Relaxed structures from a DFT study of the N vacancy at the threading edge (a-type) dislocation in AlN (P63mc)

They can include metastable forms and reference structures, such as a clean host or a free molecule. Learned potentials proposed many of the starting structures, and made any amorphous part.

The defect in the perfect supercell (Al336N335, charge -3), relaxed in r2SCAN:
671
Lattice="17.088 -18.8346 0 20.1949 18.8346 0 0 0 9.9566" pbc="T T T"
N 16.979 -16.98 1.949
N 15.499 -14.309 1.88
N 18.625 -14.335 1.855
N 21.762 -14.33 1.852
N 10.866 -11.655 1.889
N 20.195 -11.65 1.871
N 13.964 -11.638 1.885
N 17.08 -11.645 1.876
N 23.308 -11.649 1.876
N 9.318 -8.969 1.889
N 12.42 -8.959 1.888
N 15.53 -8.959 1.885
N 18.641 -8.961 1.882
N 21.75 -8.963 1.882
N 24.858 -8.964 1.885
N 7.769 -6.284 1.885
N 10.873 -6.275 1.887
N 13.98 -6.273 1.888
N 17.088 -6.273 1.888
N 20.196 -6.274 1.888
N 23.303 -6.275 1.888
N 26.411 -6.276 1.889
N 29.517 -6.277 1.89
N 6.219 -3.6 1.876
N 9.323 -3.588 1.882
N 12.429 -3.585 1.887
N 15.536 -3.585 1.889
N 18.643 -3.586 1.89
N 21.749 -3.586 1.891
N 24.856 -3.587 1.891
N 27.963 -3.588 1.891
N 31.069 -3.588 1.889
N 1.551 -1.021 1.949
N 4.663 -0.917 1.855
N 7.773 -0.898 1.871
N 10.877 -0.896 1.882
N 13.983 -0.896 1.888
N 17.089 -0.896 1.891
N 20.196 -0.897 1.893
N 23.302 -0.898 1.893
N 26.409 -0.899 1.892
N 29.515 -0.898 1.89
N 32.619 -0.898 1.885
N 35.726 -0.899 1.873
N 3.148 1.819 1.887
N 6.236 1.798 1.852
N 9.331 1.796 1.876
N 12.432 1.795 1.885
N 15.536 1.794 1.89
N 18.642 1.792 1.893
N 21.748 1.791 1.894
N 24.854 1.791 1.893
N 27.959 1.791 1.891
N 31.059 1.794 1.886
N 34.145 1.799 1.87
N 7.773 4.49 1.872
N 10.878 4.487 1.882
N 13.983 4.485 1.888
N 17.088 4.483 1.892
N 20.194 4.481 1.893
N 23.3 4.48 1.893
N 26.406 4.48 1.892
N 29.509 4.484 1.89
N 32.609 4.492 1.887
N 9.324 7.179 1.882
N 12.429 7.177 1.887
N 15.535 7.174 1.89
N 18.64 7.171 1.892
N 21.747 7.168 1.892
N 24.854 7.167 1.892
N 27.959 7.17 1.891
N 10.876 9.868 1.888
N 13.982 9.866 1.89
N 17.086 9.861 1.89
N 20.193 9.857 1.89
N 23.301 9.853 1.89
N 26.41 9.853 1.889
N 18.638 12.545 1.886
N 21.747 12.539 1.887
N 24.863 12.53 1.886
N 15.534 12.555 1.889
N 17.087 15.243 1.885
N 20.184 15.217 1.869
N 23.318 15.195 1.88
Al 1.538 0.888 2.225
Al 20.187 -15.261 2.408
Al 18.638 -12.571 2.45
Al 4.643 0.898 2.408
Al 6.194 3.578 2.446
Al 13.989 -15.25 2.468
Al 17.069 -15.228 2.466
Al 12.429 -12.556 2.475
Al 21.743 -12.567 2.454
Al 15.528 -12.544 2.471
Al 10.873 -9.865 2.478
Al 13.977 -9.859 2.477
Al 17.087 -9.87 2.47
Al 20.193 -9.876 2.467
Al 23.299 -9.871 2.47
Al 26.406 -9.868 2.474
Al 9.318 -7.173 2.477
Al 12.423 -7.17 2.477
Al 15.533 -7.175 2.476
Al 18.641 -7.18 2.475
Al 21.748 -7.181 2.475
Al 24.856 -7.177 2.477
Al 27.965 -7.175 2.478
Al 4.666 -4.496 2.472
Al 7.761 -4.481 2.47
Al 10.867 -4.479 2.475
Al 13.977 -4.483 2.477
Al 17.086 -4.486 2.478
Al 20.195 -4.488 2.479
Al 23.303 -4.487 2.48
Al 26.413 -4.485 2.48
Al 29.523 -4.482 2.479
Al 3.113 -1.819 2.466
Al 6.198 -1.788 2.45
Al 9.308 -1.788 2.467
Al 12.42 -1.791 2.475
Al 15.531 -1.794 2.479
Al 18.64 -1.795 2.481
Al 21.749 -1.796 2.482
Al 24.859 -1.795 2.482
Al 27.97 -1.793 2.48
Al 31.081 -1.79 2.477
Al 34.194 -1.784 2.467
Al 7.753 0.9 2.455
Al 10.866 0.899 2.47
Al 13.976 0.897 2.477
Al 17.085 0.896 2.481
Al 20.194 0.895 2.482
Al 23.303 0.895 2.482
Al 26.413 0.895 2.482
Al 29.522 0.897 2.479
Al 32.628 0.901 2.471
Al 35.713 0.905 2.474
Al 9.309 3.586 2.465
Al 12.421 3.587 2.474
Al 15.531 3.587 2.479
Al 18.64 3.587 2.482
Al 21.748 3.586 2.483
Al 24.857 3.586 2.482
Al 27.966 3.586 2.481
Al 31.074 3.586 2.477
Al 7.759 6.272 2.465
Al 10.869 6.277 2.473
Al 13.978 6.278 2.478
Al 17.086 6.279 2.481
Al 20.194 6.278 2.482
Al 23.302 6.277 2.482
Al 26.41 6.276 2.481
Al 29.518 6.276 2.479
Al 12.427 8.97 2.478
Al 15.535 8.97 2.479
Al 18.641 8.97 2.48
Al 21.748 8.969 2.48
Al 24.855 8.967 2.48
Al 27.964 8.966 2.479
Al 13.986 11.663 2.479
Al 17.091 11.662 2.478
Al 20.196 11.662 2.477
Al 23.302 11.659 2.476
Al 26.411 11.654 2.478
Al 15.545 14.357 2.477
Al 18.648 14.351 2.471
Al 21.749 14.358 2.468
Al 20.194 17.021 2.474
N 1.543 0.891 4.247
N 20.191 -15.209 4.309
N 4.689 0.876 4.309
N 6.215 3.59 4.347
N 13.972 -15.246 4.369
N 17.081 -15.211 4.356
N 12.421 -12.552 4.375
N 15.525 -12.539 4.37
N 18.638 -12.537 4.353
N 21.751 -12.545 4.355
N 10.871 -9.864 4.378
N 13.975 -9.855 4.376
N 17.085 -9.855 4.371
N 20.196 -9.857 4.368
N 23.305 -9.859 4.37
N 26.411 -9.863 4.374
N 9.321 -7.177 4.377
N 12.426 -7.169 4.377
N 15.533 -7.168 4.376
N 18.641 -7.169 4.375
N 21.75 -7.171 4.376
N 24.858 -7.172 4.377
N 27.964 -7.173 4.379
N 4.669 -4.502 4.37
N 7.772 -4.491 4.371
N 10.875 -4.483 4.375
N 13.981 -4.481 4.377
N 17.088 -4.481 4.379
N 20.196 -4.482 4.379
N 23.303 -4.482 4.38
N 26.411 -4.483 4.38
N 29.517 -4.484 4.38
N 3.134 -1.818 4.356
N 6.226 -1.805 4.353
N 9.326 -1.794 4.367
N 12.43 -1.792 4.375
N 15.535 -1.792 4.379
N 18.642 -1.793 4.381
N 21.749 -1.793 4.382
N 24.856 -1.794 4.382
N 27.962 -1.794 4.38
N 31.067 -1.795 4.377
N 34.165 -1.801 4.369
N 7.777 0.896 4.355
N 10.879 0.898 4.37
N 13.983 0.898 4.377
N 17.089 0.897 4.381
N 20.195 0.896 4.382
N 23.301 0.895 4.383
N 26.407 0.895 4.382
N 29.512 0.896 4.379
N 32.613 0.898 4.374
N 35.694 0.878 4.364
N 9.324 3.59 4.365
N 12.43 3.589 4.375
N 15.535 3.587 4.379
N 18.641 3.586 4.382
N 21.747 3.584 4.383
N 24.853 3.584 4.382
N 27.959 3.585 4.381
N 31.063 3.588 4.377
N 7.77 6.282 4.365
N 10.876 6.28 4.373
N 13.982 6.278 4.378
N 17.087 6.276 4.381
N 20.193 6.274 4.382
N 23.3 6.273 4.382
N 26.407 6.274 4.381
N 29.512 6.277 4.379
N 12.429 8.97 4.378
N 15.534 8.967 4.38
N 18.64 8.964 4.38
N 21.747 8.962 4.38
N 24.855 8.961 4.38
N 27.962 8.963 4.379
N 23.302 11.649 4.376
N 26.413 11.649 4.377
N 13.982 11.659 4.379
N 17.087 11.654 4.378
N 20.193 11.651 4.377
N 15.533 14.347 4.377
N 18.638 14.34 4.374
N 21.745 14.34 4.369
N 20.16 17.019 4.364
Al 3.095 1.788 4.821
Al 17.108 -17.051 4.874
Al 18.645 -14.356 4.939
Al 21.729 -14.364 4.938
Al 1.554 -0.874 4.873
Al 4.656 -0.89 4.94
Al 6.19 1.786 4.938
Al 7.75 4.476 4.949
Al 15.543 -14.352 4.96
Al 10.877 -11.66 4.967
Al 13.982 -11.659 4.964
Al 17.09 -11.666 4.957
Al 20.191 -11.67 4.951
Al 23.293 -11.668 4.955
Al 9.32 -8.968 4.967
Al 12.426 -8.966 4.966
Al 15.535 -8.971 4.964
Al 18.641 -8.976 4.961
Al 21.746 -8.976 4.961
Al 24.852 -8.973 4.964
Al 7.764 -6.275 4.965
Al 10.87 -6.274 4.966
Al 13.979 -6.277 4.966
Al 17.087 -6.281 4.966
Al 20.194 -6.283 4.966
Al 23.302 -6.282 4.967
Al 26.41 -6.279 4.968
Al 29.52 -6.276 4.968
Al 6.207 -3.58 4.958
Al 9.312 -3.583 4.961
Al 12.422 -3.585 4.965
Al 15.532 -3.588 4.967
Al 18.641 -3.59 4.969
Al 21.749 -3.59 4.969
Al 24.858 -3.589 4.97
Al 27.968 -3.587 4.969
Al 31.079 -3.583 4.968
Al 7.753 -0.893 4.951
Al 10.865 -0.895 4.961
Al 13.976 -0.897 4.966
Al 17.086 -0.898 4.969
Al 20.195 -0.899 4.971
Al 23.304 -0.899 4.971
Al 26.414 -0.898 4.971
Al 29.525 -0.896 4.969
Al 32.636 -0.893 4.964
Al 35.736 -0.894 4.965
Al 9.307 1.792 4.955
Al 12.42 1.794 4.964
Al 15.531 1.793 4.968
Al 18.64 1.793 4.971
Al 21.749 1.792 4.972
Al 24.858 1.792 4.972
Al 27.968 1.792 4.97
Al 31.079 1.793 4.968
Al 34.191 1.792 4.969
Al 10.864 4.482 4.961
Al 13.976 4.484 4.967
Al 17.085 4.484 4.97
Al 20.194 4.484 4.971
Al 23.303 4.483 4.972
Al 26.412 4.482 4.971
Al 29.521 4.482 4.968
Al 32.632 4.482 4.963
Al 9.313 7.171 4.96
Al 12.423 7.175 4.966
Al 15.532 7.176 4.969
Al 18.641 7.176 4.97
Al 21.748 7.175 4.971
Al 24.856 7.174 4.97
Al 27.964 7.173 4.969
Al 10.873 9.865 4.966
Al 13.982 9.868 4.968
Al 17.089 9.869 4.969
Al 20.196 9.869 4.969
Al 23.302 9.868 4.968
Al 26.409 9.864 4.968
Al 15.54 12.561 4.968
Al 18.646 12.563 4.967
Al 21.75 12.565 4.963
Al 24.855 12.558 4.965
Al 17.099 15.255 4.964
Al 20.2 15.26 4.969
Al 23.303 15.256 4.96
N 3.166 1.83 6.684
N 17.079 -17.036 6.758
N 15.524 -14.339 6.847
N 18.64 -14.342 6.83
N 21.754 -14.34 6.831
N 1.552 -0.907 6.757
N 4.664 -0.9 6.83
N 6.223 1.796 6.831
N 7.772 4.489 6.847
N 23.305 15.233 6.847
N 10.869 -11.656 6.866
N 17.085 -11.652 6.856
N 20.194 -11.654 6.85
N 23.304 -11.653 6.854
N 13.972 -11.649 6.861
N 9.318 -8.969 6.867
N 12.423 -8.962 6.865
N 15.532 -8.962 6.864
N 18.641 -8.964 6.861
N 21.749 -8.965 6.861
N 24.857 -8.965 6.863
N 7.768 -6.281 6.864
N 10.873 -6.275 6.865
N 13.98 -6.274 6.866
N 17.088 -6.274 6.866
N 20.196 -6.275 6.866
N 23.303 -6.276 6.867
N 26.411 -6.276 6.868
N 29.517 -6.277 6.869
N 6.216 -3.591 6.857
N 9.322 -3.587 6.86
N 12.428 -3.585 6.865
N 15.535 -3.585 6.867
N 18.642 -3.586 6.869
N 21.749 -3.587 6.87
N 24.857 -3.587 6.87
N 27.964 -3.587 6.87
N 31.071 -3.587 6.868
N 7.769 -0.898 6.85
N 10.876 -0.896 6.861
N 13.982 -0.896 6.866
N 17.089 -0.896 6.869
N 20.196 -0.897 6.871
N 23.303 -0.898 6.871
N 26.41 -0.899 6.871
N 29.517 -0.898 6.869
N 32.626 -0.897 6.864
N 35.731 -0.896 6.86
N 9.325 1.795 6.854
N 12.43 1.795 6.863
N 15.536 1.794 6.868
N 18.642 1.793 6.871
N 21.748 1.791 6.872
N 24.855 1.791 6.872
N 27.962 1.791 6.87
N 31.069 1.793 6.867
N 34.176 1.798 6.865
N 10.877 4.487 6.86
N 13.982 4.485 6.867
N 17.088 4.483 6.87
N 20.194 4.481 6.871
N 23.301 4.48 6.872
N 26.407 4.48 6.87
N 29.512 4.483 6.868
N 32.615 4.49 6.862
N 9.323 7.179 6.86
N 12.429 7.177 6.866
N 15.535 7.175 6.869
N 18.641 7.172 6.87
N 21.747 7.169 6.87
N 24.854 7.169 6.87
N 27.96 7.171 6.869
N 10.876 9.868 6.866
N 13.982 9.867 6.868
N 17.088 9.864 6.869
N 20.194 9.86 6.868
N 23.301 9.856 6.868
N 26.409 9.857 6.867
N 21.749 12.546 6.862
N 24.858 12.543 6.862
N 15.536 12.557 6.868
N 18.642 12.555 6.867
N 17.09 15.248 6.864
N 20.199 15.244 6.865
Al 17.107 -15.285 7.445
Al 20.179 -15.293 7.434
Al 15.538 -12.565 7.449
Al 18.641 -12.582 7.449
Al 21.739 -12.576 7.441
Al 20.192 -9.879 7.449
Al 23.298 -9.874 7.449
Al 4.653 -4.476 7.45
Al 3.083 -1.757 7.445
Al 6.189 -1.78 7.449
Al 9.305 -1.788 7.448
Al 4.611 0.908 7.434
Al 7.744 0.901 7.441
Al 10.862 0.899 7.449
Al 35.788 0.916 7.437
Al 6.193 3.577 7.428
Al 9.307 3.585 7.444
Al 7.758 6.271 7.444
Al 20.24 17.082 7.437
Al 13.997 -15.246 7.45
Al 12.432 -12.558 7.454
Al 10.874 -9.865 7.456
Al 13.98 -9.866 7.453
Al 17.088 -9.876 7.452
Al 26.406 -9.869 7.452
Al 9.317 -7.172 7.455
Al 12.424 -7.172 7.455
Al 15.533 -7.177 7.455
Al 18.641 -7.182 7.454
Al 21.747 -7.182 7.454
Al 24.856 -7.178 7.455
Al 27.965 -7.175 7.457
Al 7.757 -4.477 7.452
Al 10.866 -4.479 7.453
Al 13.977 -4.483 7.456
Al 17.086 -4.487 7.457
Al 20.195 -4.488 7.458
Al 23.304 -4.487 7.458
Al 26.414 -4.485 7.458
Al 29.525 -4.481 7.458
Al 12.419 -1.791 7.454
Al 15.53 -1.794 7.457
Al 18.64 -1.795 7.459
Al 21.75 -1.796 7.46
Al 24.86 -1.795 7.46
Al 27.972 -1.793 7.459
Al 31.086 -1.788 7.457
Al 34.204 -1.779 7.458
Al 1.632 0.942 7.484
Al 13.975 0.898 7.455
Al 17.085 0.896 7.459
Al 20.195 0.895 7.461
Al 23.304 0.895 7.461
Al 26.415 0.896 7.46
Al 29.528 0.898 7.458
Al 32.647 0.901 7.456
Al 12.42 3.587 7.453
Al 15.531 3.588 7.458
Al 18.64 3.587 7.46
Al 21.748 3.586 7.461
Al 24.858 3.586 7.461
Al 27.967 3.586 7.459
Al 31.079 3.586 7.455
Al 10.868 6.276 7.451
Al 13.978 6.279 7.456
Al 17.086 6.279 7.459
Al 20.194 6.278 7.46
Al 23.302 6.277 7.46
Al 26.41 6.276 7.459
Al 29.519 6.276 7.457
Al 12.427 8.97 7.456
Al 15.536 8.972 7.458
Al 18.642 8.972 7.458
Al 21.748 8.971 7.458
Al 24.855 8.969 7.458
Al 27.963 8.967 7.457
Al 13.987 11.664 7.458
Al 17.095 11.667 7.457
Al 20.199 11.666 7.455
Al 23.302 11.664 7.454
Al 26.407 11.66 7.454
Al 15.549 14.36 7.456
Al 18.657 14.367 7.455
Al 21.757 14.363 7.45
N 13.958 -15.232 9.347
N 20.211 -15.234 9.303
N 17.003 -15.138 9.318
N 18.637 -12.553 9.342
N 15.504 -12.509 9.345
N 21.757 -12.546 9.337
N 17.085 -9.856 9.35
N 20.195 -9.862 9.347
N 23.306 -9.859 9.349
N 4.685 -4.535 9.345
N 7.771 -4.489 9.35
N 3.158 -1.922 9.318
N 6.212 -1.797 9.342
N 9.321 -1.792 9.347
N 4.678 0.907 9.304
N 7.778 0.901 9.337
N 10.88 0.9 9.348
N 35.794 0.93 9.336
N 6.23 3.599 9.325
N 9.328 3.592 9.344
N 7.774 6.285 9.344
N 21.749 14.321 9.348
N 20.256 17.079 9.336
N 12.415 -12.548 9.354
N 10.87 -9.862 9.356
N 26.413 -9.861 9.353
N 13.969 -9.844 9.352
N 9.321 -7.176 9.355
N 12.424 -7.166 9.355
N 15.533 -7.168 9.355
N 18.642 -7.17 9.354
N 21.75 -7.172 9.354
N 24.859 -7.171 9.355
N 27.966 -7.172 9.357
N 10.874 -4.481 9.353
N 13.981 -4.48 9.356
N 17.088 -4.481 9.357
N 20.196 -4.482 9.357
N 23.304 -4.483 9.358
N 26.412 -4.482 9.358
N 29.521 -4.482 9.358
N 12.428 -1.791 9.353
N 15.535 -1.792 9.357
N 18.642 -1.793 9.359
N 21.749 -1.793 9.36
N 24.857 -1.794 9.36
N 27.967 -1.793 9.359
N 31.079 -1.79 9.357
N 34.202 -1.78 9.355
N 13.984 0.898 9.355
N 17.089 0.897 9.359
N 20.195 0.896 9.361
N 23.302 0.895 9.361
N 26.41 0.895 9.36
N 29.52 0.897 9.357
N 32.638 0.902 9.352
N 12.431 3.59 9.353
N 15.536 3.587 9.357
N 18.641 3.586 9.36
N 21.747 3.584 9.361
N 24.853 3.584 9.36
N 27.958 3.584 9.358
N 31.06 3.588 9.354
N 10.878 6.282 9.351
N 13.983 6.279 9.356
N 17.087 6.276 9.359
N 20.193 6.273 9.36
N 23.3 6.272 9.36
N 26.406 6.272 9.359
N 29.511 6.276 9.357
N 12.431 8.972 9.356
N 15.536 8.969 9.358
N 18.639 8.963 9.358
N 21.746 8.96 9.358
N 24.855 8.959 9.358
N 27.964 8.96 9.357
N 20.192 11.648 9.354
N 23.302 11.642 9.355
N 26.418 11.638 9.353
N 13.985 11.662 9.358
N 17.091 11.661 9.357
N 15.544 14.356 9.356
N 18.654 14.359 9.351
Al 2.726 1.572 9.817
Al 18.639 -14.43 9.903
Al 21.726 -14.384 9.908
Al 15.507 -14.314 9.938
Al 10.873 -11.658 9.945
Al 17.09 -11.675 9.93
Al 20.188 -11.684 9.925
Al 23.294 -11.669 9.932
Al 13.97 -11.643 9.942
Al 9.319 -8.967 9.945
Al 12.422 -8.961 9.944
Al 15.534 -8.971 9.941
Al 18.641 -8.978 9.938
Al 21.745 -8.979 9.938
Al 24.853 -8.972 9.941
Al 7.763 -6.274 9.941
Al 10.868 -6.272 9.943
Al 13.979 -6.277 9.944
Al 17.088 -6.281 9.944
Al 20.194 -6.283 9.944
Al 23.302 -6.282 9.945
Al 26.411 -6.279 9.946
Al 29.522 -6.274 9.946
Al 6.199 -3.576 9.93
Al 9.31 -3.58 9.938
Al 12.421 -3.585 9.943
Al 15.532 -3.588 9.945
Al 18.641 -3.59 9.947
Al 21.749 -3.591 9.948
Al 24.859 -3.589 9.948
Al 27.971 -3.586 9.947
Al 31.084 -3.58 9.945
Al 4.588 -0.858 9.903
Al 7.74 -0.888 9.925
Al 10.862 -0.894 9.938
Al 13.975 -0.896 9.944
Al 17.086 -0.898 9.947
Al 20.195 -0.899 9.949
Al 23.305 -0.899 9.949
Al 26.416 -0.898 9.949
Al 29.532 -0.895 9.946
Al 32.656 -0.887 9.941
Al 35.808 -0.852 9.929
Al 6.172 1.794 9.908
Al 9.306 1.794 9.932
Al 12.421 1.794 9.941
Al 15.531 1.793 9.946
Al 18.64 1.793 9.949
Al 21.749 1.792 9.95
Al 24.859 1.791 9.95
Al 27.972 1.791 9.948
Al 31.092 1.793 9.943
Al 34.235 1.801 9.928
Al 7.755 4.479 9.928
Al 10.867 4.483 9.939
Al 13.977 4.485 9.945
Al 17.086 4.484 9.948
Al 20.194 4.483 9.95
Al 23.303 4.482 9.95
Al 26.411 4.481 9.949
Al 29.519 4.481 9.947
Al 32.622 4.484 9.944
Al 9.315 7.172 9.939
Al 12.425 7.176 9.944
Al 15.533 7.178 9.947
Al 18.64 7.176 9.948
Al 21.748 7.174 9.949
Al 24.856 7.172 9.949
Al 27.964 7.171 9.947
Al 10.874 9.866 9.944
Al 13.983 9.87 9.946
Al 17.091 9.873 9.946
Al 20.194 9.867 9.947
Al 23.301 9.863 9.947
Al 26.412 9.859 9.946
Al 24.863 12.539 9.943
Al 15.544 12.567 9.945
Al 18.652 12.575 9.942
Al 21.747 12.555 9.944
Al 23.318 15.205 9.938
Al 17.114 15.269 9.941
Al 20.23 15.294 9.928
Al 17.266 -16.97 9.955
Al 1.704 -0.777 9.955
